Relaxed point defects in HgZn3Te4 (I-42m)

Each is one defect in a periodic cell, named by the atoms that it adds and removes. Nearby atoms may have rearranged, and its site needn't be the most stable one. Unless it was free, the lattice is the bulk crystal's, which may come from another functional.

Zn in place of one Te atom (Hg6Te23Zn19, charge -2), relaxed in r2SCAN+rVV10:
48
Lattice="3.0979 -9.2937 -6.1665 3.0979 9.2937 -6.1665 9.2937 -3.0979 6.1665" pbc="T T T"
Zn 6.137 -2.985 -9.386
Zn 6.244 2.575 -9.36
Zn 9.331 0.051 -9.055
Te 4.731 -4.699 -7.929
Te 7.673 -1.526 -7.749
Te 4.617 1.366 -7.68
Zn 5.887 -6.618 -6.432
Zn 6.18 -0.072 -6.142
Zn 12.501 -0.005 -6.058
Hg 9.193 -3.194 -6.034
Hg 3.305 -7.73 -5.706
Te 14.036 -4.499 -4.76
Te 7.483 -4.959 -4.664
Te 4.697 -1.574 -4.576
Te 7.71 1.436 -4.601
Te 4.753 4.758 -4.588
Te 10.949 -1.536 -4.537
Zn 5.372 -7.516 -4.245
Zn 6.247 3.096 -3.156
Zn 9.218 -6.253 -3.126
Zn 12.429 -3.26 -3.114
Zn 6.174 -3.249 -3.126
Zn 3.036 -0.14 -3.087
Zn 9.315 -0.039 -3.087
Zn 9.248 6.19 -3.129
Te 4.616 1.568 -1.796
Te 10.731 -10.735 -1.681
Te 4.471 -4.691 -1.697
Te 7.78 -1.691 -1.662
Te 10.732 -4.654 -1.639
Te 10.765 1.641 -1.621
Te 7.8 4.588 -1.611
Te 7.926 -7.839 -1.451
Te 1.487 -1.423 -1.421
Hg 6.19 -6.132 -0.054
Zn 3.062 -3.052 -0.13
Hg 12.354 -6.337 -0.02
Zn 9.278 -3.129 -0.042
Hg 6.143 -0.009 -0.034
Zn 9.389 3.212 0.009
Hg 12.359 0.024 0.055
Te 7.804 1.688 1.494
Te 7.831 -4.577 1.618
Te 10.717 -1.657 1.597
Te 4.514 -1.608 1.597
Te 10.821 -7.851 1.783
Zn 9.214 0.053 2.998
Zn 9.394 -6.107 3.184

Zn in place of one Te atom (Hg6Te23Zn19, charge -4), loosely relaxed in r2SCAN+rVV10:
48
Lattice="3.0979 -9.2937 -6.1665 3.0979 9.2937 -6.1665 9.2937 -3.0979 6.1665" pbc="T T T"
Zn 6.103 -2.987 -9.322
Te 4.656 -4.708 -7.929
Te 7.725 -1.589 -7.76
Te 4.764 1.485 -7.814
Zn 5.618 -6.663 -6.348
Zn 6.237 -0.049 -6.266
Hg 3.134 3.032 -6.183
Hg 9.138 -3.245 -5.772
Hg 3.856 -8.627 -5.513
Te 13.944 -4.559 -4.728
Te 7.338 -5.085 -4.644
Te 4.741 -1.508 -4.625
Te 11.033 -1.418 -4.556
Te 7.707 1.448 -4.626
Te 4.694 4.758 -4.566
Zn 5.294 -7.148 -3.994
Zn 5.999 -9.252 -3.263
Zn 3.236 -6.291 -3.339
Zn 9.152 -6.279 -3.098
Zn 6.149 -3.245 -3.129
Zn 12.449 -3.128 -3.12
Zn 3.079 -0.105 -3.101
Zn 9.353 0 -3.123
Zn 6.227 3.093 -3.147
Zn 9.319 6.217 -3.023
Te 10.717 -4.596 -1.707
Te 7.803 -1.667 -1.709
Te 4.542 1.632 -1.726
Te 10.762 1.645 -1.589
Te 7.762 4.601 -1.599
Te 10.873 -10.873 -1.533
Te 7.876 -7.959 -1.539
Te 4.483 -4.508 -1.53
Te 1.537 -1.519 -1.53
Hg 6.245 -6.183 -0.135
Hg 12.357 -6.24 -0.061
Zn 9.278 -3.118 -0.054
Hg 6.101 -0.041 -0.074
Zn 9.477 -9.279 0.005
Zn 3.07 -2.985 0.012
Zn 9.293 3.185 0.019
Te 7.752 1.633 1.524
Te 7.816 -4.565 1.595
Te 10.72 -1.652 1.586
Te 10.783 -7.748 1.675
Te 4.59 -1.638 1.666
Zn 9.143 -0.026 3.05
Zn 9.332 -6.13 3.126

Zn in place of one Te atom (Hg6Te23Zn19, charge -3, atomic moments summing to 0.6 μB), relaxed in r2SCAN+rVV10:
48
Lattice="3.0979 -9.2937 -6.1665 3.0979 9.2937 -6.1665 9.2937 -3.0979 6.1665" pbc="T T T"
Zn 6.312 2.725 -9.398
Zn 6.122 -3.021 -9.346
Zn 9.299 0.029 -9.206
Te 4.709 -4.737 -7.909
Te 7.695 -1.543 -7.766
Te 4.674 1.421 -7.726
Zn 5.793 -6.675 -6.36
Zn 6.209 -0.052 -6.192
Hg 3.086 3.086 -6.137
Hg 9.17 -3.194 -5.926
Hg 3.411 -8.109 -5.648
Te 7.425 -4.971 -4.65
Te 13.991 -4.56 -4.738
Te 4.713 -1.535 -4.596
Te 7.722 1.444 -4.61
Te 4.73 4.751 -4.58
Te 10.999 -1.483 -4.546
Zn 5.322 -7.367 -4.106
Zn 6.245 3.093 -3.153
Zn 9.18 -6.241 -3.117
Zn 6.154 -3.222 -3.111
Zn 12.451 -3.205 -3.115
Zn 3.042 -0.116 -3.097
Zn 9.345 -0.022 -3.1
Te 4.587 1.596 -1.771
Te 10.736 -10.781 -1.666
Te 10.741 -4.632 -1.665
Te 7.801 -1.673 -1.677
Te 4.453 -4.575 -1.616
Te 10.772 1.646 -1.613
Te 7.779 4.604 -1.613
Te 7.908 -7.876 -1.484
Te 1.481 -1.433 -1.462
Hg 6.196 -6.135 -0.106
Zn 3.041 -3 -0.072
Hg 6.129 -0.017 -0.054
Hg 12.376 -6.306 -0.036
Zn 9.283 -3.132 -0.05
Zn 9.332 3.194 -0.005
Zn 9.443 -9.281 0.066
Te 7.776 1.67 1.511
Te 7.846 -4.599 1.599
Te 10.706 -1.651 1.59
Te 4.559 -1.639 1.605
Te 10.845 -7.836 1.741
Zn 6.186 -3.115 3.049
Zn 9.179 0.021 3.022
Zn 9.402 -6.136 3.156

Te in place of one Zn atom (Hg16Te65Zn47, charge +2), relaxed in r2SCAN+rVV10:
128
Lattice="0 -12.3917 -12.3331 -12.3917 0 -12.3331 12.3917 0 -12.3331" pbc="T T T"
Te -1.636 -10.752 -32.647
Te -0.007 -12.39 -30.85
Te -4.748 -10.93 -29.206
Te -1.467 -7.651 -29.205
Te 1.666 -10.731 -29.034
Zn -3.174 -12.34 -27.653
Zn -0.069 -9.236 -27.652
Te -7.837 -10.756 -26.286
Te -4.56 -7.832 -26.26
Te -1.642 -4.559 -26.282
Te -1.649 -10.757 -26.219
Te 4.578 -10.749 -26.247
Te 1.644 -7.817 -26.248
Hg -6.194 -12.348 -24.692
Hg -0.043 -6.204 -24.698
Zn -3.12 -9.271 -24.613
Zn 3.097 -9.297 -24.633
Te -10.764 -10.77 -23.112
Te 7.79 -10.755 -23.089
Te -7.813 -7.813 -23.059
Te 4.577 -7.814 -23.058
Te -4.578 -4.576 -23.057
Te 1.632 -4.595 -23.082
Te -1.631 -1.626 -23.105
Te -4.571 -10.772 -23.036
Te 1.625 -10.767 -23.046
Te -1.62 -7.823 -23.035
Zn -9.213 -12.311 -21.681
Zn -0.083 -3.185 -21.689
Zn -6.184 -9.268 -21.6
Zn 0.003 -9.306 -21.569
Zn 6.177 -9.299 -21.583
Zn -9.269 -6.187 -21.595
Zn -3.123 -6.208 -21.601
Zn 3.09 -6.215 -21.584
Te 1.632 -1.637 -20.29
Te -7.624 -10.935 -20.115
Te -1.46 -10.941 -20.108
Te 4.727 -10.926 -20.103
Te -4.739 -7.654 -20.1
Te 1.466 -7.665 -20.1
Te 7.648 -7.652 -20.121
Te -10.932 -7.632 -20.113
Te -1.459 -4.768 -20.116
Te 4.748 -4.751 -20.126
Te -7.651 -4.739 -20.102
Te -4.766 -1.454 -20.114
Hg -3.094 -9.299 -18.55
Hg -9.18 -9.188 -18.623
Hg -3.205 -3.205 -18.629
Zn -6.161 -12.389 -18.481
Hg 3.098 -9.294 -18.513
Zn -12.385 -6.171 -18.478
Zn -6.195 -6.195 -18.485
Zn -0.004 -6.23 -18.482
Zn 6.2 -6.2 -18.477
Hg 9.201 -9.207 -18.41
Hg 3.202 -3.204 -18.406
Te -4.711 -10.909 -16.891
Te 1.475 -10.919 -16.893
Te -7.652 -7.654 -16.864
Te -1.482 -7.681 -16.892
Te 4.729 -7.673 -16.89
Te 1.469 -4.753 -16.872
Te -10.907 -4.715 -16.892
Te -4.736 -4.736 -16.867
Te 7.672 -4.727 -16.892
Te -7.679 -1.484 -16.892
Te 4.75 -1.469 -16.871
Te -1.664 -1.673 -16.696
Zn -6.18 -9.302 -15.417
Zn -0.001 -9.303 -15.432
Zn 6.192 -9.275 -15.398
Zn -9.3 -6.182 -15.417
Zn -3.092 -6.212 -15.419
Zn 3.128 -6.212 -15.4
Zn 9.272 -6.192 -15.4
Zn -6.214 -3.096 -15.419
Zn 6.207 -3.126 -15.402
Zn 0.07 -3.167 -15.323
Zn 3.161 -0.072 -15.321
Te -1.645 -10.75 -13.953
Te 1.64 -7.841 -13.954
Te -10.747 -1.648 -13.955
Te 7.838 -1.641 -13.954
Te -4.562 -7.831 -13.941
Te -7.83 -4.566 -13.936
Te -1.647 -4.581 -13.914
Te 4.561 -4.562 -13.929
Te -4.586 -1.653 -13.908
Te 1.642 -1.645 -13.885
Hg -6.192 -6.198 -12.362
Hg 0.046 -6.192 -12.366
Hg 6.2 -6.194 -12.361
Hg 6.19 -0.049 -12.367
Zn -3.095 -9.294 -12.338
Zn 3.125 -9.27 -12.339
Zn -9.294 -3.097 -12.336
Zn -3.097 -3.102 -12.299
Zn 3.122 -3.121 -12.281
Zn 9.269 -3.122 -12.337
Hg -0.002 -0.002 -12.314
Te -1.632 -7.796 -10.752
Te -4.577 -4.582 -10.72
Te 1.623 -4.574 -10.704
Te -7.8 -1.633 -10.743
Te -1.629 -1.632 -10.713
Te 4.57 -1.622 -10.702
Zn 0.086 -9.208 -9.364
Zn 9.199 -0.073 -9.365
Zn 6.187 -3.121 -9.262
Zn -3.092 -6.184 -9.248
Zn -6.179 -3.094 -9.25
Zn -0.008 -3.101 -9.242
Zn -3.096 -0.01 -9.242
Zn 3.086 0.001 -9.238
Te -1.466 -4.736 -7.766
Te -4.729 -1.471 -7.765
Te 1.454 -1.465 -7.774
Hg -3.091 -3.099 -6.178
Hg 3.098 -3.099 -6.216
Zn 0.001 -0.004 -6.152
Zn 6.159 -0.002 -6.151
Te -1.469 -1.479 -4.554
Zn 0.002 -3.104 -3.093
Zn -3.092 -0.002 -3.099
Zn 3.093 -0.004 -3.098
Hg -0.003 -0.007 -0.09

Te in place of one Hg atom (Hg15Te65Zn48, charge +2), relaxed in r2SCAN+rVV10:
128
Lattice="0 -12.3917 -12.3331 -12.3917 0 -12.3331 12.3917 0 -12.3331" pbc="T T T"
Te -1.464 -10.928 -32.422
Zn -6.189 -12.377 -30.809
Zn -0.001 -12.389 -30.792
Hg 3.096 -9.298 -30.826
Zn -0.014 -6.203 -30.81
Te -4.713 -10.916 -29.219
Te 1.473 -10.916 -29.213
Te -1.477 -7.676 -29.218
Zn -3.092 -12.381 -27.749
Zn -0.012 -9.299 -27.749
Zn 6.191 -9.306 -27.745
Zn 3.089 -6.197 -27.746
Te -7.792 -10.756 -26.27
Te -1.636 -10.756 -26.268
Te 4.545 -10.751 -26.281
Te -4.554 -7.835 -26.269
Te 1.643 -7.843 -26.284
Te -1.637 -4.597 -26.269
Zn -3.091 -9.296 -24.656
Hg 0.004 -6.248 -24.695
Zn 3.095 -9.295 -24.646
Zn 9.236 -9.236 -24.57
Hg 6.2 -6.197 -24.644
Zn 3.159 -3.154 -24.569
Te 1.622 -10.769 -23.06
Te 7.782 -10.776 -23.056
Te 4.566 -7.821 -23.051
Te 1.619 -4.603 -23.054
Te -4.562 -10.765 -23.045
Te -10.638 -10.639 -22.972
Te -7.813 -7.807 -23.046
Te -1.62 -7.828 -23.049
Te -4.58 -4.579 -23.046
Te -1.752 -1.753 -22.969
Zn 3.094 -12.377 -21.584
Zn -6.194 -9.301 -21.59
Zn 0.016 -9.295 -21.584
Zn 6.181 -9.284 -21.569
Zn -3.083 -6.2 -21.594
Zn 3.111 -6.203 -21.565
Zn 9.276 -6.191 -21.564
Zn 6.205 -3.112 -21.565
Zn 9.24 -12.328 -21.531
Zn 12.329 -9.243 -21.531
Zn 0.065 -3.146 -21.529
Zn 3.152 -0.06 -21.528
Te -7.655 -10.919 -20.091
Te -1.453 -10.938 -20.118
Te 4.739 -10.936 -20.103
Te -10.922 -7.658 -20.09
Te 1.46 -7.651 -20.101
Te 7.648 -7.657 -20.103
Te -4.74 -7.649 -20.116
Te -7.652 -4.74 -20.118
Te -1.469 -4.734 -20.095
Te 4.738 -4.737 -20.104
Te -4.738 -1.469 -20.092
Te 1.464 -1.459 -20.085
Hg -3.092 -9.297 -18.575
Hg 3.136 -9.259 -18.549
Hg 9.279 -9.277 -18.515
Zn -6.196 -6.195 -18.484
Zn 0.016 -6.186 -18.477
Zn 6.196 -6.196 -18.482
Hg -3.093 -3.092 -18.498
Hg 3.116 -3.112 -18.517
Hg 9.265 -3.128 -18.545
Zn 6.19 -0.012 -18.477
Te -4.714 -10.903 -16.897
Te 1.488 -10.903 -16.921
Te -7.666 -7.667 -16.878
Te -1.485 -7.676 -16.897
Te 4.727 -7.662 -16.88
Te -10.906 -4.712 -16.896
Te -4.723 -4.723 -16.88
Te 1.476 -4.71 -16.886
Te 7.665 -4.725 -16.884
Te -7.675 -1.487 -16.893
Te -1.474 -1.473 -16.881
Te 4.716 -1.474 -16.886
Zn 3.158 -12.31 -15.477
Zn 0.083 -9.231 -15.478
Zn 12.311 -3.158 -15.475
Zn 9.232 -0.077 -15.475
Zn 6.216 -9.28 -15.432
Zn -3.088 -6.193 -15.413
Zn 3.111 -6.173 -15.431
Zn 9.28 -6.213 -15.432
Zn -6.191 -3.093 -15.411
Zn 0.01 -3.092 -15.416
Zn 6.177 -3.113 -15.432
Zn 3.091 -0.011 -15.417
Te -1.71 -10.674 -14.014
Te -10.685 -1.704 -14.004
Te -4.562 -7.83 -13.939
Te 1.637 -7.792 -13.937
Te -7.83 -4.563 -13.935
Te 4.553 -4.551 -13.934
Te -1.643 -4.547 -13.948
Te -4.547 -1.642 -13.948
Te 1.635 -1.634 -13.936
Te 7.794 -1.637 -13.94
Zn 3.17 -9.222 -12.393
Hg 6.196 -6.194 -12.38
Hg 0.001 -6.141 -12.362
Zn 9.222 -3.169 -12.39
Hg -6.137 0.001 -12.358
Hg 0.001 0 -12.362
Hg 6.141 -0.004 -12.365
Te -0.002 -12.389 -12.337
Zn -3.093 -3.093 -12.312
Zn 3.091 -3.089 -12.321
Te -1.617 -7.784 -10.722
Te -4.566 -4.566 -10.716
Te 1.621 -4.561 -10.714
Te -7.784 -1.615 -10.718
Te -1.622 -1.619 -10.724
Te 4.562 -1.62 -10.714
Zn 3.082 -6.191 -9.258
Zn 6.19 -3.086 -9.258
Zn -0.017 -3.096 -9.25
Zn -3.097 -0.014 -9.25
Te -1.46 -4.741 -7.77
Te -4.74 -1.458 -7.768
Te 1.453 -1.454 -7.784
Hg 3.099 -3.091 -6.24
Zn 0 0 -6.165
Te -1.485 -1.483 -4.581

Hg in place of one Te atom (Hg17Te63Zn48, charge +2), relaxed in r2SCAN+rVV10:
128
Lattice="0 -12.3917 -12.3331 -12.3917 0 -12.3331 12.3917 0 -12.3331" pbc="T T T"
Te -1.471 -10.955 -32.427
Zn 0.016 -12.374 -30.771
Hg 3.092 -9.299 -30.768
Zn -0.013 -6.193 -30.799
Te -4.718 -10.92 -29.226
Te 1.472 -10.918 -29.182
Te -1.478 -7.67 -29.211
Zn -3.088 -12.38 -27.753
Zn -0.006 -9.277 -27.728
Zn 6.199 -9.303 -27.743
Zn 3.091 -6.189 -27.744
Te -7.808 -10.804 -26.268
Te -1.636 -10.754 -26.267
Te 4.56 -10.748 -26.269
Te -4.566 -7.839 -26.259
Te 1.645 -7.829 -26.271
Te -1.638 -4.554 -26.273
Hg -6.099 -12.386 -24.692
Hg 0.006 -12.388 -24.693
Zn -3.074 -9.277 -24.652
Hg -0.012 -6.208 -24.71
Zn -3.113 -3.11 -24.659
Zn 3.099 -9.292 -24.642
Zn 9.246 -9.29 -24.632
Zn 3.102 -3.143 -24.631
Te 1.623 -10.766 -23.056
Te 7.795 -10.769 -23.057
Te 4.574 -7.813 -23.053
Te -4.577 -4.575 -23.051
Te 1.622 -4.594 -23.056
Te -4.537 -10.768 -23.046
Hg -10.749 -10.749 -23.024
Te -7.839 -7.834 -23.008
Te -1.614 -7.813 -23.047
Te -1.635 -1.632 -23.012
Zn 3.098 -12.377 -21.584
Zn 9.245 -12.373 -21.589
Zn -6.145 -9.307 -21.594
Zn 0.014 -9.291 -21.584
Zn 6.182 -9.29 -21.578
Zn -3.087 -6.193 -21.592
Zn 3.103 -6.205 -21.575
Zn 0.017 -3.143 -21.589
Zn 12.111 -9.05 -21.342
Zn 3.341 -0.272 -21.343
Te -7.664 -10.887 -20.092
Te -1.449 -10.928 -20.106
Te 4.737 -10.929 -20.102
Te -10.895 -7.666 -20.086
Te -4.734 -7.65 -20.112
Te 1.463 -7.653 -20.1
Te 7.652 -7.647 -20.114
Te -7.654 -4.734 -20.116
Te -1.463 -4.733 -20.102
Te 4.742 -4.733 -20.11
Te -4.736 -1.464 -20.102
Te 1.434 -1.464 -20.096
Hg -3.094 -9.296 -18.549
Hg 3.114 -9.279 -18.538
Hg 9.266 -9.258 -18.507
Zn -6.198 -6.196 -18.492
Zn 0 -6.198 -18.487
Zn 6.192 -6.198 -18.472
Hg -3.1 -3.099 -18.527
Hg 3.126 -3.119 -18.507
Hg 9.287 -3.102 -18.501
Zn -6.198 0 -18.488
Zn 6.197 -0.006 -18.473
Te -4.72 -10.907 -16.895
Te 1.482 -10.909 -16.901
Te -7.661 -7.659 -16.877
Te -1.483 -7.669 -16.897
Te 4.717 -7.674 -16.873
Te -10.908 -4.718 -16.895
Te -4.723 -4.722 -16.899
Te 1.471 -4.716 -16.891
Te 7.663 -4.724 -16.878
Te -7.67 -1.482 -16.898
Te -1.477 -1.475 -16.895
Te 4.719 -1.471 -16.882
Zn 3.101 -12.378 -15.465
Zn 0.011 -9.292 -15.465
Zn 6.21 -9.289 -15.425
Zn -3.106 -6.202 -15.428
Zn 3.103 -6.18 -15.426
Zn 9.281 -6.197 -15.408
Zn -6.202 -3.106 -15.429
Zn 0.009 -3.086 -15.421
Zn 6.188 -3.105 -15.413
Zn 3.112 -0.007 -15.395
Te -1.651 -4.545 -13.962
Te -4.545 -1.65 -13.964
Te -1.652 -10.697 -13.946
Te -4.563 -7.828 -13.944
Te 1.587 -7.809 -13.938
Te -7.827 -4.562 -13.94
Te 4.55 -4.562 -13.927
Te -10.696 -1.649 -13.946
Te 1.636 -1.637 -13.935
Te 7.835 -1.638 -13.944
Hg 12.164 -0.229 -12.597
Zn 3.312 -9.079 -12.531
Hg -6.198 -6.201 -12.356
Hg 6.199 -6.19 -12.363
Hg 0.01 -6.099 -12.362
Hg 6.184 -0.015 -12.38
Zn -3.092 -3.092 -12.313
Zn 3.114 -3.073 -12.316
Te -1.64 -7.77 -10.77
Te -7.772 -1.637 -10.768
Te -4.572 -4.571 -10.732
Te 1.623 -4.538 -10.712
Te -1.62 -1.618 -10.726
Te 4.576 -1.611 -10.714
Zn 3.076 -6.149 -9.253
Zn 6.196 -3.086 -9.26
Zn -3.111 -6.164 -9.236
Zn -6.164 -3.11 -9.235
Zn -0.012 -3.079 -9.233
Zn -3.078 -0.01 -9.231
Te -1.461 -4.731 -7.761
Te -4.733 -1.457 -7.76
Te 1.462 -1.45 -7.772
Hg 3.099 -3.095 -6.218
Zn -0.001 0 -6.151
Te -1.47 -1.469 -4.545
Zn -0.001 -3.11 -3.098
Zn -3.113 -0.001 -3.098

One Hg vacancy (Hg15Te64Zn48, charge -2), relaxed in r2SCAN+rVV10:
127
Lattice="0 -12.3917 -12.3331 -12.3917 0 -12.3331 12.3917 0 -12.3331" pbc="T T T"
Te -1.441 -10.945 -32.486
Zn 0.003 -12.39 -30.842
Te -4.718 -10.908 -29.237
Te 1.476 -10.916 -29.226
Te -1.482 -7.672 -29.235
Zn -0.003 -9.289 -27.76
Zn -6.208 -9.316 -27.738
Zn -3.076 -6.182 -27.734
Te -7.87 -10.759 -26.284
Te -1.641 -10.752 -26.274
Te 4.564 -10.763 -26.266
Te -4.564 -7.828 -26.279
Te 1.63 -7.829 -26.269
Te -1.635 -4.522 -26.277
Hg 6.255 -12.387 -24.693
Zn 3.102 -9.29 -24.652
Hg -6.195 -6.199 -24.662
Hg 0.005 -6.143 -24.696
Zn -9.367 -9.371 -24.585
Zn -3.106 -9.282 -24.65
Zn -3.02 -3.025 -24.573
Te -10.926 -10.933 -23.248
Te -1.459 -1.465 -23.236
Te -4.579 -10.776 -23.063
Te 1.625 -10.769 -23.051
Te 7.867 -10.767 -23.058
Te -7.837 -7.838 -23.06
Te -1.614 -7.812 -23.062
Te 4.579 -7.813 -23.06
Te -4.557 -4.558 -23.057
Te 1.618 -4.534 -23.052
Zn -9.37 -12.295 -21.685
Zn -12.288 -9.375 -21.688
Zn -0.099 -3.021 -21.668
Zn -3.017 -0.101 -21.675
Zn -6.208 -9.299 -21.584
Zn 0.001 -9.289 -21.576
Zn 6.215 -9.31 -21.613
Zn -9.298 -6.21 -21.584
Zn -3.094 -6.185 -21.583
Zn 3.079 -6.184 -21.611
Zn -6.183 -3.095 -21.583
Te -7.669 -10.946 -20.123
Te -1.459 -10.935 -20.102
Te 4.737 -10.918 -20.106
Te -10.945 -7.671 -20.123
Te -4.734 -7.66 -20.112
Te 1.471 -7.658 -20.1
Te 7.66 -7.661 -20.111
Te -7.659 -4.734 -20.114
Te -1.451 -4.725 -20.118
Te 4.73 -4.733 -20.116
Te -4.724 -1.448 -20.12
Te 1.451 -1.446 -20.147
Hg 9.328 -9.323 -18.573
Hg 3.075 -3.07 -18.57
Zn -6.19 -12.383 -18.485
Hg -9.286 -9.289 -18.547
Hg -3.1 -9.292 -18.51
Hg 3.076 -9.321 -18.494
Zn -12.38 -6.19 -18.487
Zn -6.196 -6.196 -18.487
Zn -0.012 -6.204 -18.483
Zn 6.195 -6.195 -18.49
Hg -3.103 -3.102 -18.543
Zn -6.204 -0.01 -18.484
Te -4.705 -10.927 -16.869
Te 1.471 -10.92 -16.857
Te -7.671 -7.67 -16.882
Te -1.464 -7.689 -16.868
Te 4.72 -7.672 -16.887
Te -10.927 -4.703 -16.871
Te -4.725 -4.72 -16.882
Te 1.484 -4.718 -16.903
Te 7.674 -4.72 -16.888
Te -7.691 -1.463 -16.869
Te -1.473 -1.473 -16.894
Te 4.724 -1.486 -16.897
Zn -6.182 -9.295 -15.418
Zn -9.295 -6.18 -15.417
Zn -3.099 -6.21 -15.419
Zn 3.077 -6.207 -15.403
Zn -6.215 -3.099 -15.417
Zn 0.002 -3.107 -15.429
Zn 6.213 -3.081 -15.398
Zn -3.106 0.001 -15.429
Zn 3.107 -0.003 -15.428
Zn -3.011 -12.293 -15.33
Zn -0.099 -9.382 -15.329
Zn -12.293 -3.014 -15.331
Zn -9.386 -0.103 -15.329
Te -4.535 -7.857 -13.932
Te 1.637 -7.868 -13.949
Te -1.631 -4.564 -13.936
Te 4.564 -4.565 -13.941
Te -7.866 -4.529 -13.927
Te -4.565 -1.631 -13.938
Te 1.64 -1.64 -13.944
Te 7.873 -1.637 -13.944
Te -1.44 -10.952 -13.755
Te -10.96 -1.439 -13.753
Zn -2.994 -9.382 -12.414
Hg -6.198 -6.193 -12.402
Hg 0.002 -6.244 -12.364
Zn -9.403 -2.997 -12.403
Hg -6.247 -0.002 -12.366
Hg 0.003 0.001 -12.363
Zn -3.102 -3.101 -12.32
Zn 3.111 -3.102 -12.317
Te -1.618 -7.855 -10.726
Te -4.578 -4.58 -10.728
Te 1.619 -4.577 -10.729
Te -7.857 -1.623 -10.728
Te -1.623 -1.622 -10.722
Te 4.582 -1.613 -10.728
Zn -3.082 -6.214 -9.276
Zn -6.212 -3.085 -9.28
Zn -0.001 -3.105 -9.246
Zn -3.106 -0.003 -9.245
Zn 3.105 -0.001 -9.242
Te -1.472 -4.736 -7.773
Te -4.737 -1.475 -7.772
Te 1.458 -1.46 -7.766
Hg -3.07 -3.073 -6.162
Hg 3.103 -3.102 -6.179
Zn 0 0 -6.117
Te -1.471 -1.471 -4.523
